Relaxed structures from a DFT study of interstitial H in amorphous InGaZnO4 of low density (5.24 g/cm³)

They can include metastable forms and reference structures, such as a clean host or a free molecule. Learned potentials proposed many of the starting structures, and made any amorphous part.

A periodic cell (Ga24HIn24O96Zn24, charge -1), relaxed in r2SCAN:
169
Lattice="13.4899 0 0 0 13.4899 0 0 0 13.4899" pbc="T T T"
O 11.649 8.309 0.044
In 4.918 2.85 0.075
Ga 0.157 4.207 0.061
O 10.106 11.236 0.32
O 5.619 0.77 0.481
O 9.417 2.663 0.617
O 7.204 10.495 0.648
Zn 8.211 12.142 0.568
In 7.583 1.702 0.833
O 3.023 2.17 0.804
Ga 7.682 7.384 0.881
O 7.895 5.566 1.017
O 2.637 6.711 1.373
O 0.545 9.216 1.362
In 3.843 0.208 1.517
O 8.781 0.158 1.561
O 10.729 4.839 1.596
O 6.231 3.107 1.721
Ga 12.411 8.444 1.727
O 3.276 10.402 1.738
Zn 10.734 0.446 1.811
O 0.662 3.999 1.79
Zn 0.83 6.024 1.92
Zn 2.356 8.647 1.902
Ga 10.387 10.983 2.19
Ga 10.008 3.265 2.264
Ga 7.344 10.005 2.377
O 7.736 8.146 2.541
O 11.303 2.075 2.723
O 12.735 6.906 2.656
O 11.13 9.367 2.668
In 1.924 2.71 2.757
In 6.944 4.721 2.795
O 5.431 6.244 2.78
O 11.352 12.363 2.859
O 2.497 0.709 3.011
Ga 11.361 5.77 3.027
O 8.849 10.631 3.136
O 5.734 9.811 3.213
O 8.581 3.399 3.337
In 3.353 5.849 3.338
Ga 4.159 10.838 3.287
O 4.587 12.653 3.271
Ga 5.472 7.957 3.469
O 3.557 8.057 3.493
O 3.523 3.726 3.579
H 1.511 5.887 3.62
Zn 9.548 8.596 3.62
O 0.523 2.215 4.243
Ga 12.235 2.689 4.206
O 10.308 6.822 4.18
O 11.898 4.516 4.304
Ga 3.62 0.333 4.422
Zn 11.947 11.852 4.554
O 7.35 5.318 4.774
O 3.302 10.502 4.855
Zn 8.642 3.721 5.184
O 4.481 1.691 5.284
O 5.681 7.957 5.327
Zn 3.267 8.637 5.31
O 11.804 1.476 5.542
Ga 3.938 3.517 5.459
O 3.792 5.557 5.452
Zn 8.795 6.49 5.503
O 8.726 8.787 5.515
O 0.091 12.238 5.524
In 0.404 0.787 5.766
O 11.402 10.625 5.936
Zn 2.062 11.538 5.88
In 11.684 5.988 5.986
O 2.706 13.359 5.97
In 5.731 5.891 6.146
O 9.872 4.958 6.216
Ga 7.072 8.597 6.375
O 5.549 3.843 6.497
O 2.424 3.57 6.574
Zn 2.023 5.614 6.605
Ga 10.231 9.36 6.553
O 8.775 2.583 6.719
O 2.462 7.672 6.659
O 0.022 5.764 6.806
Zn 10.441 1.434 6.852
Zn 4.288 0.808 7.041
O 7.467 6.847 7.037
O 10.996 7.759 7.025
Zn 13.046 10.971 7.075
O 1.415 10.444 7.3
O 6.168 0.704 7.596
In 6.846 2.721 7.641
O 0.571 1.432 7.669
O 6.449 9.57 7.758
Ga 9.8 4.126 7.88
Ga 1.744 8.773 7.907
Ga 1.981 2.581 8.039
O 9.583 10.105 8.121
O 10.259 0.06 8.151
O 11.003 2.759 8.439
Zn 10.549 11.757 8.372
O 5.192 6.634 8.547
O 3.466 1.626 8.592
Zn 13.383 6.362 8.601
O 8.08 4.325 8.652
O 10.828 5.512 8.695
O 2.115 5.689 8.674
O 0.226 8.273 8.786
O 12.314 11.148 8.834
Zn 10.503 7.436 8.893
Zn 5.088 8.837 8.948
Zn 12.897 2.223 9.011
In 7.208 6.253 9.093
Ga 6.867 0.068 9.152
Ga 3.528 6.623 9.294
O 3.155 8.547 9.285
In 7.938 9.703 9.333
O 7.636 11.943 9.503
O 1.095 3.133 9.556
O 5.868 3.108 9.562
O 8.697 7.623 9.616
O 8.109 1.36 9.721
In 10.215 1.226 9.91
Ga 4.586 1.896 10.015
In 12.714 9.636 10.104
O 5.4 0.237 10.318
Zn 11.222 4.608 10.313
O 13.04 5.616 10.422
O 6.332 8.778 10.399
O 12.195 1.296 10.581
In 7.743 3.269 10.617
In 1.507 4.858 10.58
O 11.149 8.303 10.669
O 9.88 3.23 11.048
O 7.564 5.493 11.09
O 3.008 6.366 11.108
Zn 2.22 8.349 11.116
Ga 8.476 12.135 11.123
O 10.16 12.833 11.129
Zn 9.047 6.851 11.403
O 8.614 10.289 11.382
O 0.38 8.555 11.543
O 3.881 2.159 11.7
O 10.607 5.798 11.909
In 12.433 6.997 12.017
O 12.088 10.739 12.026
O 5.236 10.933 12.158
In 5.454 12.993 12.247
Ga 12.573 1.461 12.336
O 1.571 10.989 12.287
O 1.572 3.866 12.404
In 6.66 9.383 12.353
In 10.271 9.418 12.447
O 7.556 13.009 12.42
O 0.91 1.011 12.476
Zn 1.514 12.777 12.462
Ga 2.282 2.213 12.567
O 6.906 3.033 12.56
Ga 11.189 12.255 12.556
O 3.307 8.645 12.666
O 12.268 3.179 12.917
In 6.651 5.185 12.891
O 8.627 8.074 12.923
In 10.336 4.093 13.011
O 4.664 4.874 13.148
Zn 0.198 9.847 13.054
In 3.857 6.749 13.181
In 3.461 10.626 13.172
O 3.416 12.828 13.178
O 6.044 7.488 13.372
O 11.787 0.218 13.469
O 0.005 5.997 13.48

A periodic cell (Ga24HIn24O96Zn24, charge -1), relaxed in HSE06:
169
Lattice="13.4899 0 0 0 13.4899 0 0 0 13.4899" pbc="T T T"
Ga 0.159 4.192 0.05
O 11.646 8.309 0.038
In 4.923 2.869 0.055
O 10.11 11.239 0.335
O 5.625 0.789 0.467
O 9.393 2.691 0.606
Zn 8.214 12.155 0.572
O 7.229 10.489 0.66
O 3.04 2.186 0.792
In 7.573 1.726 0.853
Ga 7.689 7.397 0.861
O 7.869 5.58 1.003
O 2.645 6.712 1.374
O 0.526 9.225 1.364
In 3.865 0.238 1.513
O 8.772 0.185 1.556
O 10.721 4.837 1.602
O 6.217 3.122 1.711
Ga 12.402 8.443 1.723
O 3.27 10.397 1.746
Zn 10.736 0.434 1.828
O 0.686 3.989 1.77
Zn 0.833 6.019 1.887
Zn 2.339 8.649 1.897
Ga 10.377 10.977 2.201
Ga 9.995 3.267 2.252
Ga 7.355 9.993 2.385
O 7.797 8.153 2.513
O 12.739 6.899 2.631
O 11.28 2.078 2.727
O 11.12 9.361 2.663
In 1.924 2.714 2.766
In 6.946 4.733 2.765
O 5.421 6.249 2.807
O 11.352 12.346 2.87
O 2.538 0.738 3.008
Ga 11.38 5.759 3.025
O 8.839 10.653 3.147
O 5.725 9.794 3.183
O 8.563 3.388 3.315
In 3.339 5.844 3.346
Ga 4.162 10.847 3.278
O 4.594 12.658 3.252
O 3.526 8.049 3.504
Ga 5.422 7.964 3.481
O 3.503 3.73 3.594
H 1.513 5.878 3.628
Zn 9.553 8.569 3.611
O 0.507 2.184 4.223
Ga 12.227 2.684 4.198
O 10.345 6.808 4.192
O 11.913 4.511 4.301
Ga 3.65 0.344 4.42
Zn 11.964 11.822 4.559
O 7.38 5.323 4.73
O 3.295 10.508 4.836
Zn 8.637 3.708 5.165
O 4.493 1.701 5.293
O 5.708 7.95 5.314
Zn 3.191 8.655 5.297
O 3.81 5.562 5.449
O 11.79 1.488 5.543
Ga 3.942 3.52 5.466
Zn 8.816 6.483 5.508
O 8.736 8.756 5.523
O 0.099 12.249 5.532
In 0.359 0.791 5.763
O 11.422 10.596 5.942
Zn 2.082 11.552 5.896
In 5.766 5.875 6.049
In 11.683 5.978 5.982
O 2.764 13.344 5.966
O 9.88 4.937 6.21
Ga 7.079 8.578 6.381
O 5.571 3.856 6.478
O 2.44 3.585 6.585
Zn 2.025 5.624 6.62
Ga 10.238 9.345 6.556
O 8.75 2.575 6.705
O 2.431 7.686 6.662
O 0.007 5.768 6.805
Zn 10.412 1.425 6.85
Zn 4.294 0.778 7.046
O 7.437 6.812 7.025
O 10.986 7.739 7.023
Zn 13.066 10.956 7.087
O 1.438 10.448 7.306
O 6.175 0.706 7.614
O 0.586 1.428 7.649
In 6.832 2.719 7.631
O 6.465 9.55 7.757
Ga 9.79 4.111 7.874
Ga 1.755 8.783 7.932
Ga 1.989 2.579 8.032
O 9.577 10.099 8.111
O 10.266 0.054 8.158
O 10.991 2.748 8.431
Zn 10.555 11.747 8.368
O 3.469 1.626 8.591
O 8.072 4.3 8.647
Zn 13.404 6.388 8.595
O 10.781 5.501 8.701
O 2.12 5.712 8.694
O 5.202 6.674 8.671
O 0.221 8.298 8.785
O 12.315 11.131 8.84
Zn 10.47 7.422 8.887
Zn 12.901 2.206 8.997
Zn 5.107 8.821 8.975
In 7.211 6.216 9.074
Ga 6.873 0.073 9.168
Ga 3.523 6.634 9.348
O 3.146 8.552 9.307
In 7.94 9.717 9.333
O 1.084 3.155 9.521
O 7.65 11.951 9.504
O 5.882 3.078 9.556
O 8.659 7.618 9.6
O 8.12 1.344 9.757
In 10.22 1.225 9.907
Ga 4.588 1.884 10.013
In 12.689 9.624 10.109
O 5.399 0.228 10.33
Zn 11.206 4.622 10.314
O 13.033 5.63 10.413
O 6.338 8.89 10.426
O 12.191 1.309 10.581
In 7.746 3.255 10.619
In 1.484 4.86 10.572
O 11.134 8.295 10.67
O 9.876 3.229 11.049
O 7.566 5.481 11.077
O 2.972 6.365 11.14
Zn 2.208 8.36 11.145
Ga 8.487 12.137 11.123
O 10.159 12.852 11.151
Zn 9.043 6.851 11.389
O 8.646 10.298 11.379
O 0.358 8.558 11.541
O 3.881 2.176 11.689
O 10.605 5.791 11.919
In 12.423 6.995 12.017
O 12.071 10.736 12.026
O 5.229 10.945 12.223
Ga 12.582 1.448 12.333
O 1.58 10.989 12.305
In 5.456 12.991 12.255
O 1.552 3.85 12.376
In 6.669 9.414 12.373
O 7.545 12.98 12.416
O 0.921 1.013 12.459
In 10.272 9.419 12.451
Zn 1.543 12.782 12.466
Ga 2.289 2.216 12.565
O 6.9 3.051 12.556
Ga 11.182 12.252 12.566
O 3.296 8.645 12.694
O 12.268 3.158 12.931
In 6.656 5.196 12.869
O 8.638 8.076 12.907
In 10.352 4.08 13.003
Zn 0.188 9.854 13.049
O 4.681 4.896 13.14
In 3.86 6.756 13.187
In 3.453 10.627 13.193
O 3.425 12.834 13.201
O 6.052 7.509 13.365
O 11.807 0.205 13.467
O 13.482 5.976 13.458

A periodic cell (Ga24HIn24O96Zn24, charge -1), relaxed in r2SCAN:
169
Lattice="13.4899 0 0 0 13.4899 0 0 0 13.4899" pbc="T T T"
Ga 0.141 4.162 0.137
In 4.899 2.805 0.156
O 10.113 11.228 0.334
O 5.573 0.73 0.54
Zn 8.256 12.16 0.55
O 9.377 2.717 0.59
O 7.261 10.51 0.624
In 7.589 1.654 0.802
O 2.981 2.11 0.865
Ga 7.62 7.396 0.868
O 7.973 5.594 0.955
O 0.257 9.524 1.207
O 2.661 6.164 1.435
O 8.858 0.168 1.538
In 3.761 0.082 1.559
O 10.791 4.841 1.578
Zn 0.814 6.214 1.645
Ga 12.287 8.509 1.628
O 6.282 3.082 1.745
Zn 10.841 0.378 1.877
O 0.599 4.05 1.891
O 2.898 10.988 1.879
Ga 10.078 3.238 2.203
Ga 10.347 11.029 2.254
Ga 7.3 10.101 2.366
O 12.805 6.989 2.548
O 7.592 8.192 2.544
O 10.957 9.317 2.575
Zn 0.965 10.647 2.592
O 11.393 2.084 2.668
In 7.131 4.678 2.742
O 5.642 6.178 2.704
In 1.876 2.664 2.763
O 11.453 12.299 2.879
Ga 11.428 5.832 2.969
O 2.56 0.696 3.143
O 5.623 9.849 3.067
In 3.625 5.764 3.206
O 8.781 10.688 3.175
O 8.697 3.354 3.339
Ga 4.117 10.887 3.266
O 4.7 12.643 3.322
Ga 5.623 7.942 3.353
O 3.733 7.892 3.466
Zn 9.478 8.592 3.615
O 3.395 3.746 3.653
Ga 12.246 2.804 4.149
O 10.347 6.839 4.125
Zn 12.674 11.332 4.189
O 0.485 2.202 4.271
O 12.01 4.629 4.261
H 2.289 9.994 4.373
Ga 3.763 0.315 4.495
O 7.487 5.318 4.731
O 3.129 10.29 4.783
Zn 8.731 3.709 5.174
O 5.771 7.981 5.258
Zn 3.567 8.129 5.329
O 4.423 1.754 5.386
O 3.867 5.639 5.378
O 11.663 1.721 5.55
Ga 3.918 3.552 5.506
Zn 8.895 6.516 5.538
O 8.751 8.754 5.499
O 11.597 10.44 5.729
O 0.23 12.303 5.666
In 0.066 0.836 5.801
In 5.858 5.861 6.002
In 11.73 5.996 5.971
Zn 2.109 11.609 6.142
O 3.358 12.962 6.07
O 9.936 4.939 6.201
Ga 7.118 8.593 6.393
O 5.561 3.889 6.5
Ga 10.323 9.366 6.47
O 8.75 2.619 6.741
O 2.463 3.68 6.664
Zn 2.038 5.628 6.746
O 2.505 7.618 6.737
O 0.041 5.743 6.827
Zn 10.352 1.458 6.882
O 7.465 6.826 7.036
O 10.925 7.707 6.992
Zn 13.016 10.925 7.023
Zn 4.391 0.726 7.132
O 1.395 10.403 7.374
O 6.257 0.735 7.621
O 0.587 1.48 7.643
In 6.832 2.762 7.665
O 6.44 9.553 7.748
Ga 9.804 4.14 7.882
Ga 1.75 8.735 7.954
O 9.569 10.118 8.007
Ga 2.013 2.596 8.066
O 10.28 0.083 8.166
Zn 10.495 11.769 8.355
O 11.006 2.784 8.478
O 3.49 1.631 8.613
Zn 13.345 6.317 8.628
O 8.082 4.334 8.667
O 10.813 5.526 8.697
O 5.172 6.695 8.688
O 0.167 8.233 8.715
O 2.104 5.703 8.792
O 12.26 11.14 8.771
Zn 10.436 7.429 8.868
Zn 12.921 2.245 9.034
Zn 5.075 8.82 8.969
In 7.174 6.23 9.098
Ga 6.887 0.093 9.195
In 7.942 9.735 9.312
Ga 3.513 6.63 9.433
O 3.119 8.547 9.362
O 7.675 11.966 9.485
O 1.122 3.126 9.589
O 5.863 3.108 9.59
O 8.632 7.638 9.608
O 8.126 1.366 9.771
In 10.227 1.244 9.939
In 12.655 9.604 10.006
Ga 4.586 1.892 10.062
O 5.401 0.223 10.345
Zn 11.196 4.571 10.291
O 13.005 5.559 10.416
O 6.306 8.927 10.413
O 12.209 1.306 10.586
In 7.74 3.266 10.645
O 11.096 8.299 10.611
In 1.478 4.843 10.674
O 9.875 3.225 11.061
O 7.532 5.484 11.107
Ga 8.465 12.159 11.133
O 2.97 6.366 11.229
Zn 2.201 8.379 11.212
O 10.129 12.895 11.18
Zn 8.991 6.867 11.405
O 8.621 10.316 11.355
O 0.319 8.55 11.477
O 3.886 2.142 11.749
O 10.556 5.806 11.861
In 12.374 6.989 11.942
O 11.999 10.747 11.925
O 1.592 10.962 12.153
Ga 12.578 1.451 12.346
Zn 1.531 12.757 12.324
In 5.388 12.959 12.289
O 0.908 0.98 12.44
In 6.609 9.403 12.38
In 10.22 9.428 12.433
O 5.127 10.897 12.36
O 7.502 12.999 12.426
O 1.548 3.807 12.471
Ga 2.282 2.164 12.607
O 6.881 2.991 12.574
Ga 11.165 12.261 12.575
O 3.211 8.604 12.822
In 6.635 5.139 12.911
O 8.543 8.106 12.906
Zn 0.099 9.95 12.867
O 12.252 3.155 12.96
In 10.335 4.126 12.996
O 4.665 4.834 13.196
O 3.354 12.842 13.15
O 0.002 5.952 13.343
In 3.817 6.717 13.296
In 3.318 10.581 13.328
O 5.978 7.49 13.399
O 11.829 0.194 13.482
O 11.522 8.204 13.474

A periodic cell (Ga24HIn24O96Zn24, charge -1), relaxed in HSE06:
169
Lattice="13.4899 0 0 0 13.4899 0 0 0 13.4899" pbc="T T T"
In 4.905 2.824 0.126
Ga 0.139 4.15 0.125
O 10.115 11.234 0.347
O 5.581 0.751 0.516
Zn 8.259 12.169 0.545
O 9.353 2.742 0.585
O 7.286 10.5 0.634
In 7.579 1.676 0.821
O 2.997 2.135 0.85
O 7.942 5.61 0.946
Ga 7.61 7.411 0.856
O 0.233 9.514 1.196
O 2.674 6.179 1.439
In 3.788 0.127 1.547
O 8.839 0.19 1.532
O 10.777 4.839 1.585
Zn 0.819 6.205 1.621
Ga 12.274 8.5 1.62
O 6.269 3.095 1.732
Zn 10.834 0.368 1.893
O 0.619 4.037 1.868
O 2.898 10.943 1.885
Ga 10.063 3.238 2.197
Ga 10.343 11.018 2.266
Ga 7.305 10.098 2.374
O 12.804 6.979 2.527
O 7.593 8.193 2.535
O 10.935 9.299 2.56
Zn 0.961 10.61 2.597
O 11.368 2.085 2.675
In 7.138 4.679 2.719
O 5.65 6.172 2.743
In 1.878 2.671 2.768
O 11.436 12.29 2.894
Ga 11.441 5.819 2.968
O 2.598 0.726 3.127
O 5.625 9.85 3.061
In 3.632 5.768 3.202
O 8.776 10.692 3.184
O 8.677 3.34 3.323
Ga 4.121 10.891 3.257
O 4.699 12.649 3.289
Ga 5.619 7.948 3.353
O 3.738 7.882 3.47
Zn 9.476 8.571 3.62
O 3.366 3.767 3.665
Ga 12.241 2.79 4.144
O 10.38 6.828 4.138
Zn 12.679 11.322 4.213
O 0.473 2.173 4.25
O 12.019 4.615 4.259
H 2.299 10.005 4.373
Ga 3.787 0.321 4.482
O 7.527 5.325 4.695
O 3.141 10.289 4.774
Zn 8.734 3.702 5.16
O 5.781 7.983 5.249
Zn 3.573 8.134 5.331
O 4.412 1.762 5.388
O 3.894 5.642 5.365
O 11.662 1.713 5.547
Ga 3.919 3.563 5.508
O 8.754 8.733 5.511
Zn 8.917 6.514 5.56
O 0.239 12.319 5.69
In 0.052 0.838 5.797
O 11.604 10.432 5.766
In 5.891 5.843 5.911
In 11.728 5.989 5.959
O 3.408 12.939 6.043
Zn 2.121 11.62 6.137
O 9.947 4.922 6.201
Ga 7.116 8.576 6.4
O 5.584 3.894 6.471
Ga 10.325 9.355 6.483
O 8.734 2.614 6.728
O 2.481 3.7 6.678
O 2.506 7.63 6.74
Zn 2.028 5.642 6.762
O 0.023 5.76 6.826
Zn 10.334 1.448 6.876
O 7.431 6.797 7.027
O 10.905 7.685 6.988
Zn 13.043 10.923 7.047
Zn 4.399 0.712 7.127
O 1.428 10.417 7.386
O 6.262 0.74 7.636
O 0.6 1.486 7.62
In 6.823 2.76 7.651
O 6.451 9.534 7.754
Ga 9.796 4.124 7.879
Ga 1.764 8.748 7.964
O 9.567 10.111 8.01
Ga 2.019 2.599 8.06
O 10.287 0.079 8.17
Zn 10.506 11.762 8.345
O 10.997 2.775 8.471
O 3.489 1.625 8.607
Zn 13.362 6.35 8.626
O 8.071 4.311 8.66
O 10.76 5.516 8.709
O 0.17 8.263 8.71
O 2.102 5.725 8.808
O 5.184 6.722 8.819
O 12.264 11.128 8.787
Zn 10.399 7.417 8.866
Zn 12.928 2.224 9.023
Zn 5.088 8.822 9.008
In 7.175 6.198 9.084
Ga 6.89 0.097 9.208
In 7.942 9.75 9.314
O 3.11 8.552 9.381
Ga 3.502 6.643 9.475
O 7.689 11.976 9.481
O 1.117 3.144 9.563
O 5.875 3.077 9.581
O 8.591 7.636 9.602
O 8.135 1.351 9.801
In 10.232 1.242 9.934
In 12.628 9.588 10.01
Ga 4.585 1.878 10.055
Zn 11.18 4.585 10.294
O 5.396 0.211 10.355
O 12.997 5.576 10.408
O 6.305 9.054 10.437
O 12.206 1.315 10.586
In 7.741 3.251 10.643
O 11.082 8.284 10.609
In 1.455 4.845 10.664
O 9.871 3.223 11.059
O 7.537 5.471 11.096
Ga 8.478 12.16 11.126
Zn 2.183 8.393 11.229
O 10.128 12.917 11.202
O 2.933 6.361 11.25
O 8.66 10.325 11.343
Zn 8.987 6.866 11.4
O 0.295 8.55 11.473
O 3.882 2.162 11.733
O 10.553 5.795 11.877
In 12.361 6.987 11.945
O 11.981 10.744 11.928
O 1.603 10.96 12.176
Ga 12.59 1.435 12.342
Zn 1.57 12.761 12.317
In 5.39 12.947 12.293
O 0.922 0.981 12.421
O 1.527 3.799 12.444
In 6.605 9.426 12.403
In 10.216 9.432 12.44
O 5.121 10.904 12.436
O 7.489 12.961 12.415
Ga 2.286 2.173 12.602
O 6.88 3.006 12.568
Ga 11.158 12.259 12.583
O 3.21 8.601 12.827
In 6.644 5.144 12.89
O 8.54 8.11 12.897
Zn 0.089 9.957 12.859
O 12.252 3.133 12.969
In 10.351 4.105 12.988
O 4.684 4.855 13.188
O 3.367 12.849 13.173
O 13.474 5.936 13.333
In 3.812 6.72 13.292
O 5.973 7.514 13.397
In 3.308 10.569 13.352
O 11.849 0.18 13.479
O 11.508 8.201 13.465

A periodic cell (Ga24HIn24O96Zn24, charge -1), relaxed in r2SCAN:
169
Lattice="13.4899 0 0 0 13.4899 0 0 0 13.4899" pbc="T T T"
In 4.793 2.847 0.017
O 5.936 7.808 0.126
O 11.63 8.256 0.085
O 9.035 3.098 0.444
O 5.513 0.797 0.485
In 7.548 1.563 0.548
O 10.218 11.256 0.486
Zn 8.332 12.14 0.643
O 2.933 2.134 0.769
O 7.253 10.582 0.772
Ga 7.572 7.464 0.955
O 7.915 5.702 1.191
O 0.599 9.153 1.279
In 3.717 0.129 1.43
O 2.665 6.551 1.43
O 8.852 0.279 1.462
O 6.328 3.302 1.45
O 10.731 4.928 1.522
Zn 0.787 6.135 1.548
Zn 10.793 0.528 1.745
O 0.719 4.096 1.726
Ga 12.444 8.496 1.74
Zn 2.456 8.635 1.738
O 3.32 10.429 1.698
Ga 9.796 3.424 2.11
O 11.142 2.275 2.452
Ga 7.414 10.075 2.498
Ga 10.591 11.133 2.453
O 12.847 6.898 2.593
O 7.769 8.216 2.634
In 1.713 2.57 2.736
O 5.477 6.284 2.816
O 11.251 9.433 2.76
In 6.933 4.755 2.86
O 11.525 12.618 2.897
Ga 11.434 5.779 2.975
O 2.576 0.691 3.055
O 4.668 12.655 3.144
O 8.964 10.673 3.234
O 8.506 3.422 3.341
In 3.464 5.807 3.269
O 5.755 9.851 3.293
Ga 4.168 10.875 3.259
O 3.543 7.986 3.471
Ga 5.486 8.009 3.528
O 3.205 3.768 3.598
Zn 9.617 8.627 3.644
O 0.111 1.747 3.757
Ga 12.067 2.689 4.033
O 10.385 6.83 4.161
O 11.977 4.533 4.255
Zn 12.553 0.018 4.358
Ga 3.791 0.324 4.391
O 3.095 10.463 4.67
O 7.314 5.315 4.851
O 11.379 1.435 5.204
O 4.494 1.79 5.242
Zn 8.652 3.711 5.173
Zn 3.068 8.657 5.224
O 3.684 5.565 5.419
O 5.703 7.946 5.377
Ga 3.799 3.516 5.47
Zn 8.78 6.506 5.528
O 8.751 8.711 5.598
O 0.219 12.593 5.727
In 11.677 5.978 5.95
Zn 2.176 11.626 5.913
O 3.407 13.019 5.988
O 9.867 4.951 6.167
In 5.667 5.921 6.19
O 11.293 10.718 6.287
H 0.357 13.35 6.346
Ga 7.082 8.559 6.471
O 2.278 3.498 6.556
O 5.392 3.912 6.561
O 8.718 2.62 6.736
Zn 1.993 5.601 6.668
O 2.427 7.734 6.677
Ga 10.24 9.286 6.671
Zn 10.34 1.356 6.752
O 0.015 5.808 6.788
Zn 13.062 10.983 6.905
Zn 4.452 0.74 7.026
O 7.435 6.806 7.125
O 11.006 7.684 7.083
O 1.41 10.524 7.269
O 6.3 0.731 7.57
In 6.776 2.792 7.592
O 0.514 1.039 7.834
Ga 9.756 4.112 7.835
O 6.491 9.562 7.842
Ga 1.901 2.35 7.933
Ga 1.763 8.861 7.941
Zn 10.635 11.695 8.025
O 10.296 0.017 8.096
O 10.975 2.712 8.314
O 9.661 10.001 8.306
O 3.476 1.58 8.525
Zn 13.365 6.499 8.555
O 5.181 6.668 8.646
O 8.062 4.328 8.674
O 10.765 5.484 8.658
O 2.114 5.776 8.688
O 0.165 8.417 8.716
Zn 12.808 2.397 8.786
O 12.542 11.445 8.88
Zn 10.446 7.408 8.961
Zn 5.11 8.867 9.042
Ga 6.921 0.071 9.145
In 7.177 6.214 9.205
O 0.997 3.174 9.34
Ga 3.512 6.688 9.382
O 3.141 8.61 9.352
In 7.962 9.7 9.449
In 0.444 13.093 9.436
O 5.88 3.071 9.523
O 7.642 11.938 9.572
O 8.659 7.567 9.742
O 8.188 1.289 9.781
In 10.286 1.151 9.861
Ga 4.584 1.873 9.966
In 12.681 9.736 10.09
O 5.417 0.223 10.267
Zn 11.232 4.635 10.26
O 13.026 5.655 10.324
O 12.36 1.123 10.416
In 1.471 4.837 10.499
O 6.338 8.816 10.51
In 7.794 3.215 10.563
O 11.138 8.384 10.657
O 10.009 3.161 10.983
O 2.99 6.39 11.166
Ga 8.488 12.207 11.176
O 10.179 12.875 11.21
O 7.594 5.35 11.264
Zn 2.207 8.371 11.267
Zn 8.956 6.802 11.546
O 0.332 8.559 11.493
O 8.633 10.36 11.509
O 3.848 2.115 11.64
Zn 1.691 12.668 11.717
O 10.617 5.809 11.855
In 12.397 7.04 11.941
O 12.102 10.752 12.05
O 1.683 10.835 12.132
Ga 12.656 1.361 12.232
O 5.27 10.962 12.181
In 5.434 13.033 12.22
O 1.596 3.741 12.259
O 6.793 2.717 12.362
O 0.917 0.84 12.496
Ga 2.246 2.05 12.507
In 6.712 9.474 12.461
O 7.551 13.064 12.502
In 10.265 9.429 12.552
Ga 11.191 12.243 12.641
O 12.358 3.09 12.815
In 10.516 4.068 12.932
O 8.585 8.099 12.991
O 3.151 8.557 12.96
Zn 0.257 9.875 13.009
O 3.375 12.84 13.006
O 4.904 4.9 13.099
In 3.485 10.629 13.14
In 6.987 4.68 13.176
O 0.025 5.898 13.246
In 4.053 6.729 13.198
O 11.756 0.281 13.418
Ga 0.25 4.113 13.463
